Relaxed structures from a DFT study of the reaction Si-CH3 + NH3 → Si-NH2 + CH4 of one molecule with one Si-CH3 bond in hydrogenated amorphous silicon carbonitride (SiCN:H) with 39% H (modelled as Si36N22C28H54)

They can include metastable forms, forms that only their symmetry keeps from distorting, and reference structures, such as a clean host or a free molecule. Many lattices were held, and may come from another functional. Learned potentials proposed many of the starting structures, and made any amorphous part.

A cell of the film after the reaction, with the volatile product taken out (27 C, 53 H, 23 N and 36 Si atoms), relaxed in r2SCAN+rVV10:
139
Lattice="11.5256 -0.1591 -0.205 -0.1579 11.5632 0.3042 -0.2046 0.3051 11.4798" pbc="T T T"
H 11.418 3.355 -0.038
C 5.848 3.807 0.117
H 10.443 8.952 0.096
Si 5.9 1.956 0.221
C 5.461 7.566 0.218
H 8.057 1.033 0.39
H 4.858 4.17 0.425
H 1.524 6.632 0.509
Si 10.752 5.601 0.612
H 5.249 6.546 0.573
H 6.588 4.277 0.776
C 11.38 3.85 0.941
N 2.161 2.076 1.402
N 5.637 10.347 1.433
H 10.565 3.351 1.49
H 2.494 4.609 1.646
N 1.185 9.432 1.578
Si 2.886 9.678 1.564
N 5.593 1.462 1.829
H 8.944 6.211 1.816
Si 5.55 8.626 1.8
H 7.801 8.493 1.928
Si 1.456 3.605 2.026
N 9.946 6.221 2.019
H 9.943 9.057 2.024
H 4.982 2.178 2.223
H 3.535 7.36 2.156
N 3.293 11.162 2.434
H 1.419 6.321 2.519
C 3.824 8.345 2.571
N 7.051 8.364 2.611
Si 5.03 11.413 2.606
H -0.041 0.503 2.738
Si 2.423 0.877 2.675
H 7.512 5.356 2.662
H 4.59 4.808 2.929
C 10.405 8.923 3.009
H 6.651 2.752 3.143
Si 0.57 9.737 3.187
H 8.233 0.96 3.274
H 8.989 3.503 3.506
Si 10.213 7.12 3.476
C 0.67 11.604 3.537
H 9.831 9.551 3.687
Si 1.429 5.821 3.913
N 3.272 1.749 3.96
C 1.154 3.931 3.969
C 6.194 2.877 4.124
Si 7.84 5.521 4.105
Si 5.196 4.433 4.238
Si 7.55 8.554 4.246
Si 7.577 0.147 4.334
H 0.681 0.189 4.313
Si 3.065 8.213 4.311
C 5.597 11.325 4.332
N 1.404 8.771 4.373
Si 4.956 1.449 4.499
C 8.981 3.972 4.508
C 8.675 7.112 4.515
N 2.807 6.494 4.722
N 8.153 10.148 4.731
Si 10.921 4.402 4.844
N 6.268 5.65 4.844
C -0.084 6.415 4.815
Si 2.493 2.993 5.021
N 6.151 8.398 5.197
H 9 10.16 5.292
Si 7.604 2.891 5.4
C 3.965 4.076 5.553
H 9.013 7.008 5.554
Si 5.356 9.89 5.574
Si 0.66 7.932 5.748
N 7.71 1.148 5.81
C 3.691 9.22 5.765
H 2.926 9.99 5.842
H 9.934 8.85 5.88
Si 5.983 6.894 6.016
H 11.222 3.916 6.213
Si 3.304 5.638 6.186
H 2.286 11.415 6.166
C 4.82 1.402 6.281
C 10.876 8.787 6.412
H 11.264 9.794 6.611
Si 3.119 0.763 6.811
H 0.929 1.945 6.765
C 1.979 2.267 6.754
Si 4.991 3.176 6.837
N 4.471 6.726 6.832
Si 6.396 0.71 6.922
C 6.83 3.658 6.933
H 6.967 4.737 6.968
H 7.059 6.819 7.044
N 1.81 7.79 7.108
C 6.007 10.458 7.219
Si 3.528 8.135 7.257
H 10.648 8.324 7.381
N 2.263 5.051 7.458
H 6.898 9.873 7.485
H 7.228 3.253 7.865
H 1.814 5.737 8.049
H 1.297 7.673 7.979
Si 2.487 3.469 8.158
N 4.18 3.111 8.372
N 6.277 1.316 8.562
Si 4.849 10.303 8.659
C 3.391 11.566 8.747
N 4.086 8.729 8.799
Si 4.576 1.55 9.031
H 9.5 0.843 9.217
H 8.88 10.845 9.158
H 0.876 8.938 9.294
H -0.218 10.296 9.506
N 8.669 11.67 9.707
Si 7.202 0.488 9.764
H 9.599 5.345 9.859
C 0.658 9.794 9.937
C 1.94 3.454 9.991
H 0.845 3.465 10.084
Si 2.135 10.934 10.092
C 5.945 10.57 10.159
H 2.287 4.448 10.329
H 0.392 6.909 10.51
H 2.845 7.273 10.528
Si 3.836 8.379 10.52
N 1.579 0.71 10.605
H 5.818 4.452 10.57
H 8.773 6.743 10.559
H 6.392 9.659 10.558
C 4.308 1.407 10.836
C 9.204 5.761 10.794
H 0.603 0.623 10.871
N 7.171 1.532 11.139
H 8.388 5.105 11.117
Si 2.479 2.044 11.195
H 6.229 7.792 11.194
C 3.22 9.982 11.264
Si 4.688 11.096 11.408
C 0.339 7.194 11.574
Si 0.156 9.072 11.652

A cell of the film after the reaction, with the volatile product taken out (27 C, 53 H, 23 N and 36 Si atoms), relaxed in r2SCAN+rVV10:
139
Lattice="11.5256 -0.1591 -0.205 -0.1579 11.5632 0.3042 -0.2046 0.3051 11.4798" pbc="T T T"
H 11.419 3.353 -0.042
C 5.839 3.809 0.121
H 10.443 8.95 0.097
Si 5.895 1.958 0.223
C 5.463 7.566 0.217
H 8.058 1.044 0.39
H 4.849 4.168 0.432
H 1.522 6.627 0.51
Si 10.75 5.598 0.612
H 5.252 6.545 0.571
H 6.58 4.281 0.778
C 11.377 3.845 0.939
N 2.158 2.073 1.403
N 5.638 10.347 1.435
H 10.56 3.343 1.483
H 2.49 4.606 1.646
N 1.185 9.431 1.578
Si 2.886 9.677 1.564
N 5.588 1.462 1.832
H 8.942 6.171 1.835
Si 5.55 8.625 1.8
H 7.801 8.435 1.929
Si 1.452 3.602 2.026
N 9.946 6.216 2.021
H 9.939 9.061 2.029
H 4.97 2.175 2.222
H 3.535 7.359 2.156
N 3.293 11.161 2.435
H 1.417 6.322 2.52
C 3.824 8.344 2.571
N 7.047 8.353 2.613
Si 5.029 11.412 2.608
H -0.035 0.502 2.731
Si 2.423 0.875 2.676
H 7.512 5.355 2.666
H 4.588 4.807 2.931
C 10.405 8.921 3.01
H 6.649 2.752 3.144
Si 0.571 9.734 3.187
H 8.229 0.962 3.276
H 8.988 3.501 3.509
Si 10.213 7.117 3.477
C 0.671 11.601 3.537
H 9.835 9.546 3.693
Si 1.428 5.821 3.914
N 3.272 1.749 3.959
C 1.152 3.93 3.97
C 6.193 2.877 4.126
Si 7.839 5.52 4.11
Si 5.195 4.432 4.24
Si 7.549 8.552 4.247
Si 7.574 0.147 4.335
H 0.675 0.188 4.313
Si 3.066 8.211 4.311
C 5.595 11.324 4.334
N 1.405 8.768 4.373
Si 4.955 1.449 4.499
C 8.981 3.971 4.511
C 8.675 7.111 4.516
N 2.807 6.492 4.723
N 8.151 10.147 4.729
Si 10.921 4.401 4.847
N 6.266 5.65 4.846
C -0.084 6.415 4.818
Si 2.492 2.992 5.021
N 6.15 8.398 5.199
H 8.995 10.158 5.295
Si 7.603 2.89 5.402
C 3.963 4.075 5.555
H 9.015 7.01 5.554
Si 5.355 9.89 5.575
Si 0.661 7.932 5.748
N 7.709 1.147 5.812
C 3.69 9.219 5.766
H 2.925 9.988 5.843
H 9.937 8.857 5.875
Si 5.982 6.894 6.018
H 11.222 3.913 6.215
Si 3.303 5.637 6.187
H 2.285 11.415 6.166
C 4.819 1.402 6.282
C 10.881 8.799 6.404
Si 3.118 0.762 6.811
H 0.928 1.943 6.766
C 1.978 2.265 6.755
Si 4.989 3.175 6.839
N 4.47 6.725 6.834
H -0.25 9.967 6.786
Si 6.394 0.71 6.923
C 6.828 3.657 6.935
H 6.965 4.736 6.969
H 7.058 6.818 7.046
N 1.81 7.79 7.109
C 6.006 10.458 7.221
Si 3.527 8.134 7.259
H 10.658 8.355 7.383
N 2.261 5.05 7.459
H 6.897 9.873 7.486
H 7.226 3.253 7.867
H 1.296 7.671 7.979
H 1.814 5.736 8.051
Si 2.484 3.467 8.158
N 4.178 3.11 8.373
N 6.273 1.316 8.563
Si 4.849 10.303 8.661
C 3.39 11.565 8.748
N 4.087 8.729 8.8
Si 4.573 1.549 9.033
H 8.889 10.894 9.124
H 9.497 0.876 9.253
H 0.884 8.932 9.299
H -0.217 10.287 9.504
N 8.672 11.69 9.711
Si 7.201 0.494 9.766
H 9.595 5.356 9.856
C 0.66 9.789 9.938
C 1.937 3.451 9.991
H 0.841 3.461 10.083
Si 2.134 10.932 10.093
C 5.947 10.572 10.161
H 2.281 4.445 10.329
H 0.389 6.907 10.512
H 2.846 7.273 10.529
Si 3.837 8.378 10.521
N 1.577 0.707 10.606
H 5.805 4.455 10.573
H 8.759 6.739 10.573
H 6.397 9.663 10.56
C 4.306 1.407 10.838
C 9.2 5.759 10.796
H 0.6 0.621 10.868
N 7.168 1.538 11.141
H 8.39 5.092 11.116
Si 2.476 2.041 11.195
H 6.23 7.795 11.193
C 3.222 9.982 11.265
Si 4.689 11.096 11.41
C 0.337 7.191 11.576
Si 0.156 9.069 11.654

A cell of the film after the gas was taken out (28 C, 54 H, 22 N and 36 Si atoms), relaxed in r2SCAN+rVV10:
140
Lattice="11.5256 -0.1591 -0.205 -0.1579 11.5632 0.3042 -0.2046 0.3051 11.4798" pbc="T T T"
H 11.431 3.286 0.081
C 5.858 3.736 0.247
C 0.547 6.822 0.215
H 10.457 8.892 0.215
C 5.472 7.5 0.339
Si 0.377 8.701 0.292
Si 5.905 1.884 0.355
H 8.099 1.029 0.504
H 4.869 4.1 0.556
H 1.529 6.563 0.626
Si 10.76 5.532 0.732
H 5.263 6.478 0.691
H 6.599 4.207 0.903
C 11.391 3.781 1.061
N 2.173 2.01 1.525
H 10.576 3.28 1.608
N 5.646 10.278 1.563
N 1.194 9.363 1.701
Si 2.894 9.61 1.687
H 2.503 4.544 1.768
Si 5.557 8.556 1.924
N 5.583 1.395 1.962
H 8.952 6.069 1.971
Si 1.467 3.539 2.148
N 9.957 6.152 2.14
H 7.808 8.313 2.051
H 9.94 8.999 2.155
H 4.949 2.102 2.339
H 3.541 7.292 2.281
H 1.427 6.257 2.643
N 3.298 11.092 2.56
C 3.831 8.277 2.694
N 7.052 8.275 2.737
Si 5.033 11.342 2.734
H -0.027 0.437 2.842
Si 2.43 0.81 2.798
H 7.523 5.287 2.788
H 4.597 4.74 3.053
C 10.414 8.856 3.133
H 6.653 2.687 3.262
Si 0.579 9.669 3.309
H 8.236 0.892 3.392
H 9 3.435 3.631
Si 10.223 7.051 3.597
C 0.676 11.538 3.654
H 9.847 9.478 3.822
Si 1.438 5.756 4.037
N 3.28 1.683 4.082
C 1.163 3.866 4.092
C 6.203 2.811 4.247
Si 7.848 5.452 4.233
H 0.674 0.128 4.428
Si 5.203 4.366 4.362
Si 3.073 8.147 4.435
Si 7.557 8.483 4.367
Si 7.583 0.078 4.454
N 1.413 8.706 4.498
C 5.604 11.256 4.458
Si 4.964 1.383 4.619
C 8.992 3.904 4.632
C 8.685 7.043 4.636
N 2.816 6.427 4.846
N 8.16 10.079 4.848
C -0.074 6.351 4.939
Si 10.932 4.337 4.968
N 6.275 5.584 4.967
Si 2.501 2.926 5.145
N 6.16 8.331 5.322
H 9 10.088 5.421
Si 7.613 2.823 5.522
C 3.972 4.009 5.677
H 9.027 6.943 5.674
Si 5.366 9.822 5.699
N 7.72 1.079 5.931
Si 0.668 7.868 5.874
C 3.7 9.153 5.89
H 9.94 8.783 6.009
H 2.937 9.924 5.967
Si 5.992 6.827 6.14
H 11.236 3.853 6.336
Si 3.312 5.571 6.311
H 2.294 11.35 6.288
C 4.828 1.337 6.401
C 10.884 8.723 6.538
H 11.267 9.732 6.735
Si 3.128 0.695 6.934
H 0.939 1.878 6.895
C 1.989 2.2 6.879
Si 6.4 0.642 7.037
Si 5 3.11 6.96
N 4.48 6.659 6.956
C 6.839 3.592 7.054
H 6.976 4.671 7.086
H 7.068 6.75 7.166
N 1.82 7.723 7.232
C 6.018 10.391 7.343
Si 3.537 8.068 7.382
H 10.658 8.265 7.51
N 2.275 4.983 7.586
H 6.912 9.81 7.609
H 7.237 3.189 7.986
H 1.305 7.604 8.102
H 1.835 5.671 8.182
Si 2.499 3.4 8.283
N 4.193 3.041 8.497
N 6.293 1.252 8.675
Si 4.863 10.236 8.784
H 8.912 11.01 8.846
N 4.099 8.662 8.923
C 3.406 11.497 8.867
H 9.523 1.031 9.199
Si 4.591 1.48 9.153
H 0.92 8.858 9.429
H -0.199 10.201 9.605
C 8.832 11.662 9.723
Si 7.221 0.434 9.878
H 9.605 5.245 9.989
C 1.95 3.386 10.115
C 0.679 9.72 10.056
H 0.854 3.393 10.203
Si 2.149 10.867 10.213
C 5.954 10.511 10.287
H 2.291 4.381 10.454
H 0.392 6.844 10.631
Si 3.847 8.313 10.643
H 9.341 11.16 10.556
N 1.596 0.642 10.727
H 5.826 4.377 10.698
H 8.791 6.664 10.661
H 2.855 7.208 10.652
H 6.412 9.6 10.676
H 0.594 0.613 10.888
C 9.213 5.683 10.915
C 4.321 1.337 10.96
H 8.389 5.041 11.248
N 7.171 1.454 11.279
Si 2.491 1.977 11.317
H 6.24 7.732 11.315
C 3.231 9.917 11.389
Si 4.701 11.027 11.535

A cell of the film with the gas or its products, at a minimum along the reaction's path (28 C, 57 H, 23 N and 36 Si atoms), relaxed in r2SCAN+rVV10:
144
Lattice="11.2074 -0.1609 0 -0.1613 11.5685 -0.4409 -0.002 -0.445 11.0987" pbc="T T T"
C 0.881 7.994 -0.21
C 5.415 8.354 -0.249
Si 3.577 2.147 -0.023
H -0.013 8.567 0.082
N 3.171 3.833 0.231
N 7.967 6.794 0.208
N 6.394 10.975 0.232
C 5.471 2.393 0.334
Si 4.515 6.864 0.403
Si 7.294 5.239 0.535
H 6.113 0.31 0.721
N 5.547 5.46 0.692
H 1.433 7.675 0.668
H 9.929 10.788 0.691
N 8.927 10.668 0.802
Si 2.731 11.024 0.841
H 8.623 7.113 0.929
Si 5.679 9.656 1.007
Si 4.72 3.996 1.069
H 5.746 1.82 1.229
N 3.049 1.192 1.325
H 0.486 11.142 1.41
N 4.168 10.239 1.667
H 10.852 7.171 1.783
H 2.897 8.102 1.765
H 0.19 2.156 1.927
C 3.548 7.246 1.933
N 6.969 9.14 2.024
C 1.303 10.693 1.977
H 8.922 4.196 2.135
H 1.082 9.624 2.104
C 7.867 4.489 2.154
H 2.929 6.373 2.167
H 7.284 3.576 2.344
N 10.092 6.711 2.281
Si 8.44 9.974 2.343
H 10.362 5.735 2.41
H 6.903 8.224 2.462
H 0.92 4.644 2.598
H 10.349 11.227 2.584
H 9.474 8.986 2.689
C 4.129 3.623 2.773
H 4.164 7.481 2.798
Si 3.349 1.924 2.933
H 3.42 4.416 3.038
H 7.707 5.168 2.999
H 10.063 7.132 3.207
H 5.622 1.257 3.318
Si 4.347 10.737 3.335
Si 0.331 2.537 3.359
N 0.394 4.267 3.385
H 4.917 3.647 3.527
C 4.67 0.975 3.789
H 1.203 7.231 3.763
H 5.69 7.471 3.843
N 8.358 10.945 3.891
C 1.866 1.745 4.092
H 9.301 2.271 4.099
Si 1.626 -0.173 4.159
H 3.771 6.114 4.151
N 2.855 10.528 4.249
N 10.185 1.81 4.318
N 5.709 10.107 4.29
Si 10.102 0.067 4.364
H 7.049 1.94 4.679
C 1.252 6.829 4.784
N 0.096 11.167 4.828
H 5.039 4.697 4.917
Si 0.467 5.119 4.898
H 9.292 5.682 4.919
Si 5.645 8.481 4.936
Si 7.007 11.119 5.01
Si 3.068 6.8 5.233
H 8.096 8.24 5.305
H 0.682 7.524 5.416
Si 4.884 1.296 5.606
C 6.738 1.395 5.58
C 9.949 5.109 5.584
H 9.511 4.114 5.712
Si 2.108 2.546 5.846
C 3.941 8.393 5.768
C 7.229 7.98 5.931
Si 3.295 10.184 5.879
N 1.456 4.169 5.955
H 7.195 4.584 6.035
H 7.181 6.885 6.015
Si 4.774 4.393 6.34
C 3.916 2.664 6.436
H 9.411 1.946 6.562
H 9.942 5.601 6.564
N 4.569 -0.076 6.707
C 3.583 5.821 6.843
H 0.067 2.18 6.877
C 6.599 4.179 6.865
C 7.188 10.679 6.903
Si 0.627 -0.11 6.981
C 1.02 1.692 7.127
Si 7.115 2.374 7.117
C 1.95 10.436 7.145
H 1.506 9.448 7.298
Si 1.965 5.033 7.379
Si 4.1 7.524 7.396
H 10.025 9.744 7.441
C 8.867 1.902 7.511
H 0.994 6.14 7.624
Si 7.091 8.885 7.564
C 10.222 10.808 7.641
H 6.854 4.779 7.745
Si 5.743 -0.153 7.999
N 5.573 8.155 8.031
Si 8.724 0.153 8.213
Si 4.333 2.296 8.267
H 9.401 2.509 8.251
C 6.029 1.615 8.444
H 0.597 8.794 8.708
H 10.664 10.82 8.654
Si 1.465 2.28 8.819
N 1.919 3.979 8.771
N 3.168 8.136 8.773
Si 2.846 11.041 8.757
N 4.532 3.87 8.956
C 4.66 10.609 8.97
H 6.822 6.276 9.153
H 9.023 8.618 9.243
C 3.015 1.336 9.338
H 5.452 4.116 9.306
H 7.797 4.085 9.33
C 7.945 8.834 9.338
Si 4.707 8.799 9.371
H 3.167 6.629 9.646
Si 1.732 8.632 9.644
H 0.346 2.083 9.786
Si 3.177 4.34 9.907
C 8.245 0.478 10.041
Si 6.854 1.88 10.112
Si 7.116 7.326 10.166
H 5.038 -0.332 10.278
C 7.762 3.548 10.285
N 2.263 10.187 10.271
N 3.314 5.931 10.378
H 0.53 6.65 10.366
H 9.146 0.947 10.476
H 8.822 3.332 10.5
Si 7.884 10.421 10.513

A cell of the film with the gas or its products, at a minimum along the reaction's path (28 C, 57 H, 23 N and 36 Si atoms), relaxed in r2SCAN+rVV10:
144
Lattice="11.2074 -0.1609 0 -0.1613 11.5685 -0.4409 -0.002 -0.445 11.0987" pbc="T T T"
C 5.413 8.355 -0.256
C 0.903 7.996 -0.234
Si 3.597 2.152 -0.018
H 0.011 8.555 0.085
N 3.193 3.833 0.228
N 7.963 6.834 0.225
N 6.406 10.962 0.221
C 5.493 2.403 0.352
Si 4.505 6.872 0.41
Si 7.283 5.264 0.556
H 1.464 7.65 0.626
N 5.543 5.472 0.712
H 9.936 10.674 0.708
H 6.163 0.312 0.756
N 8.929 10.584 0.816
Si 2.738 11.037 0.841
Si 5.675 9.657 1.002
Si 4.721 4.001 1.087
H 10.074 6.411 1.061
H 8.166 7.373 1.067
H 5.762 1.823 1.245
N 3.066 1.201 1.328
H 0.512 11.249 1.422
N 4.174 10.245 1.665
H 2.89 8.12 1.764
H 0.208 2.191 1.928
C 3.532 7.256 1.934
N 10.542 6.327 1.966
H -0.039 7.287 2.023
N 6.943 9.118 2.04
C 1.304 10.736 1.975
H 1.025 9.678 2.073
H 8.944 4.375 2.224
C 7.87 4.588 2.201
H 2.902 6.388 2.161
H 7.345 3.643 2.401
Si 8.44 9.909 2.37
H 0.115 4.812 2.648
H 6.743 8.323 2.644
H 10.326 11.018 2.614
H 9.821 6.492 2.669
H 9.399 8.82 2.699
C 4.111 3.637 2.783
H 4.144 7.485 2.804
Si 3.355 1.934 2.94
H 3.359 4.404 3.006
H 7.624 5.266 3.03
H 5.634 1.267 3.319
Si 4.358 10.742 3.336
Si 0.343 2.542 3.369
N 0.41 4.246 3.457
H 4.875 3.692 3.56
C 4.684 0.981 3.79
H 1.186 7.231 3.8
H 5.688 7.468 3.853
N 8.367 10.868 3.92
H 9.3 2.16 4.042
C 1.879 1.748 4.106
Si 1.646 -0.165 4.171
H 3.763 6.116 4.154
N 10.187 1.708 4.269
N 5.712 10.099 4.296
N 2.873 10.529 4.252
Si 10.115 -0.019 4.364
H 7.073 1.93 4.684
C 1.242 6.833 4.821
N 0.124 11.141 4.838
H 5.066 4.712 4.93
Si 0.46 5.116 4.935
H 9.313 5.743 4.987
Si 5.638 8.478 4.951
Si 7.015 11.102 5.022
Si 3.061 6.796 5.24
H 8.094 8.23 5.303
H 0.685 7.532 5.46
Si 4.902 1.298 5.608
C 6.759 1.384 5.583
C 9.956 5.156 5.657
H 9.492 4.172 5.786
C 3.944 8.392 5.777
Si 2.123 2.549 5.855
C 7.229 7.975 5.933
Si 3.31 10.188 5.883
N 1.463 4.164 5.977
H 7.217 4.585 6.046
H 7.177 6.881 6.024
Si 4.792 4.396 6.35
C 3.937 2.667 6.44
H 9.429 1.931 6.566
H 9.957 5.659 6.632
N 4.587 -0.072 6.712
C 3.594 5.819 6.849
H 0.085 2.178 6.885
C 6.619 4.174 6.871
C 7.197 10.677 6.913
Si 0.644 -0.114 6.987
C 1.036 1.687 7.134
Si 7.135 2.368 7.12
C 1.969 10.441 7.151
H 1.529 9.451 7.299
Si 1.977 5.032 7.391
Si 4.107 7.519 7.399
H 10.04 9.738 7.44
C 8.885 1.895 7.517
H 1.014 6.143 7.644
Si 7.098 8.885 7.562
C 10.236 10.801 7.645
H 6.879 4.764 7.757
Si 5.758 -0.147 8.009
N 5.585 8.146 8.038
Si 8.741 0.147 8.222
Si 4.353 2.301 8.271
H 9.423 2.504 8.254
C 6.053 1.621 8.457
H 0.604 8.818 8.702
H 10.68 10.808 8.657
Si 1.482 2.278 8.826
N 1.934 3.975 8.779
N 3.174 8.142 8.768
Si 2.862 11.05 8.76
N 4.549 3.878 8.955
C 4.673 10.612 8.973
H 6.873 6.246 9.142
H 9.026 8.595 9.242
C 3.037 1.34 9.342
H 5.468 4.119 9.312
C 7.951 8.828 9.328
H 7.862 4.089 9.362
Si 4.707 8.805 9.366
H 3.17 6.632 9.643
Si 1.739 8.646 9.635
H 0.366 2.074 9.795
Si 3.191 4.34 9.91
C 8.27 0.473 10.059
Si 6.876 1.887 10.131
Si 7.094 7.329 10.132
H 5.057 -0.339 10.287
C 7.791 3.566 10.324
H 0.552 6.66 10.327
N 2.276 10.195 10.27
N 3.324 5.933 10.373
H 9.178 0.939 10.485
Si 7.903 10.401 10.52
H 8.842 3.339 10.573

A cell of the film with the gas or its products, at a minimum along the reaction's path (28 C, 57 H, 23 N and 36 Si atoms), relaxed in r2SCAN+rVV10:
144
Lattice="11.2074 -0.1609 0 -0.1613 11.5685 -0.4409 -0.002 -0.445 11.0987" pbc="T T T"
C 5.712 8.318 -0.308
Si 3.91 2.106 -0.032
H 1.394 7.018 0.002
H 0.15 8.309 -0.025
N 8.312 6.795 0.127
N 3.531 3.783 0.25
N 6.656 10.912 0.239
C 5.816 2.329 0.317
Si 4.953 6.793 0.41
Si 7.691 5.21 0.47
N 5.947 5.354 0.594
H 6.369 0.245 0.708
H 10.191 10.589 0.679
N 9.182 10.522 0.793
Si 2.98 11.007 0.827
H 8.718 7.279 0.924
Si 5.097 3.928 1.045
Si 5.924 9.582 0.999
H 6.101 1.752 1.206
N 3.372 1.17 1.311
H 2.084 8.086 1.424
N 4.385 10.157 1.651
H 0.993 0.006 1.851
H 0.545 2.387 1.903
H 1.02 9.901 1.942
C 1.5 10.88 1.935
N 4.606 7.161 2.027
N 7.191 9.062 2.038
H 9.437 4.542 2.138
C 8.345 4.624 2.119
H 0.582 7.849 2.343
H 3.945 7.882 2.28
H 7.941 3.627 2.351
C 1.667 7.716 2.352
Si 8.686 9.852 2.351
H 1.921 6.66 2.451
H 7 8.229 2.589
H 10.56 10.945 2.593
H 0.524 4.856 2.705
H 4.616 6.421 2.715
H 9.645 8.757 2.683
C 4.5 3.594 2.76
Si 3.645 1.922 2.918
H 8.036 5.298 2.929
H 3.79 4.396 3.005
H 2.096 8.291 3.173
H 5.889 1.203 3.301
Si 4.591 10.692 3.316
Si 0.614 2.602 3.375
H 5.275 3.593 3.528
N 0.608 4.322 3.564
C 4.934 0.928 3.771
H 9.555 2.136 3.91
H 5.93 7.39 3.898
N 8.608 10.842 3.891
C 2.15 1.794 4.099
H 3.564 6.141 4.077
Si 1.893 -0.126 4.153
N 10.438 1.694 4.169
N 3.095 10.519 4.229
Si 10.356 -0.038 4.319
N 5.936 10.049 4.285
H 0.879 7.521 4.482
H 7.314 1.888 4.648
N 0.371 11.174 4.814
H 5.229 4.769 4.889
Si 5.861 8.423 4.946
Si 7.249 11.059 4.994
Si 0.597 5.1 5.11
H 9.454 5.649 5.198
Si 3.135 6.816 5.311
C 1.26 6.861 5.26
H 8.316 8.194 5.271
Si 5.146 1.269 5.587
C 7.001 1.347 5.551
H 9.626 3.965 5.723
C 10.073 4.96 5.787
C 4.14 8.367 5.763
Si 2.371 2.545 5.871
C 7.467 7.943 5.922
Si 3.543 10.177 5.863
H 7.429 4.537 5.959
H 7.415 6.85 6.019
N 1.68 4.142 6.052
H 0.843 7.247 6.199
Si 5.01 4.396 6.306
C 4.187 2.654 6.422
H 9.671 1.863 6.52
N 4.827 -0.093 6.693
C 6.845 4.147 6.803
H 10.027 5.288 6.833
C 3.807 5.799 6.847
H 0.342 2.175 6.929
C 7.432 10.646 6.885
Si 0.889 -0.121 6.973
Si 7.38 2.34 7.079
C 2.215 10.433 7.129
C 1.293 1.673 7.156
H 1.777 9.441 7.255
Si 4.34 7.492 7.387
H 10.279 9.707 7.35
C 9.13 1.851 7.473
Si 2.226 4.992 7.467
Si 7.338 8.859 7.536
C 10.475 10.761 7.598
H 7.127 4.761 7.667
H 1.256 6.059 7.804
Si 5.998 -0.175 7.987
N 5.82 8.121 7.997
Si 8.982 0.103 8.188
H 9.684 2.461 8.196
Si 4.617 2.294 8.261
C 6.31 1.596 8.428
H 0.871 8.932 8.624
H 10.903 10.73 8.615
N 2.219 3.936 8.849
N 3.419 8.088 8.773
Si 3.11 11.006 8.754
Si 1.759 2.24 8.858
N 4.819 3.874 8.95
C 4.922 10.572 8.958
H 7.138 6.231 9.098
H 9.289 8.608 9.178
C 3.316 1.302 9.341
H 8.145 4.022 9.282
H 5.749 4.102 9.288
Si 4.964 8.76 9.346
C 8.21 8.811 9.287
Si 1.946 8.598 9.576
H 0.394 6.836 9.674
H 0.641 2.02 9.823
H 3.445 6.621 9.804
C 8.529 0.415 10.029
Si 3.491 4.319 9.96
Si 7.173 1.837 10.088
Si 7.402 7.306 10.092
C 8.136 3.493 10.244
H 5.309 -0.378 10.27
N 2.511 10.13 10.268
H 9.196 3.246 10.419
H 9.441 0.874 10.454
N 3.628 5.901 10.51
C 0.921 7.339 10.497
Si 8.143 10.355 10.508
